Relaxed surfaces of LaSeF (P4/nmm)

Miller indices refer to the conventional cell with roughly a = 4.2 Å, c = 7.2 Å. A slab's termination, or an adsorbate's site, needn't be the most stable one. Unless it was free, the lattice is the bulk crystal's, which may come from another functional.

A (001) slab (4 F, 4 La and 4 Se atoms), relaxed in r2SCAN:
12
Lattice="4.1575 0 0 0 4.1575 0 0 0 27.8024" pbc="T T F"
Se 3.118 3.118 7.748
La 1.039 1.039 8.773
F 3.118 1.039 10.327
F 1.039 3.118 10.327
La 3.118 3.118 11.881
Se 1.039 1.039 12.814
Se 3.118 3.118 14.988
La 1.039 1.039 15.922
F 3.118 1.039 17.475
F 1.039 3.118 17.475
La 3.118 3.118 19.029
Se 1.039 1.039 20.054

A (111) slab (10 F, 10 La and 10 Se atoms), relaxed in r2SCAN:
30
Lattice="5.8796 0 0 2.9398 7.7463 0 0 0 28.0516" pbc="T T F"
Se 2.94 1.755 7.959
La 5.88 1.004 8.195
F 4.234 6.688 8.703
F 7.525 6.688 8.703
Se 5.88 3.842 9.005
La 2.94 4.603 9.364
La 5.88 7.419 10.428
Se 5.88 0.698 11.034
F 4.37 5.518 11.306
F 7.389 5.518 11.306
Se 2.94 2.624 11.665
La 5.88 3.549 12.079
La 2.94 6.423 13.305
Se 5.88 7.245 13.562
F 4.388 4.399 14.026
F 7.372 4.399 14.026
Se 5.88 1.554 14.49
La 2.94 2.376 14.746
La 5.88 5.249 15.973
Se 2.94 6.175 16.387
F 1.51 3.281 16.745
F 4.37 3.281 16.745
Se 2.94 0.354 17.017
La 5.88 1.379 17.623
La 2.94 4.195 18.688
Se 5.88 4.957 19.047
F 1.645 2.111 19.349
F 4.234 2.111 19.349
La 2.94 0.048 19.856
Se 2.94 7.043 20.092
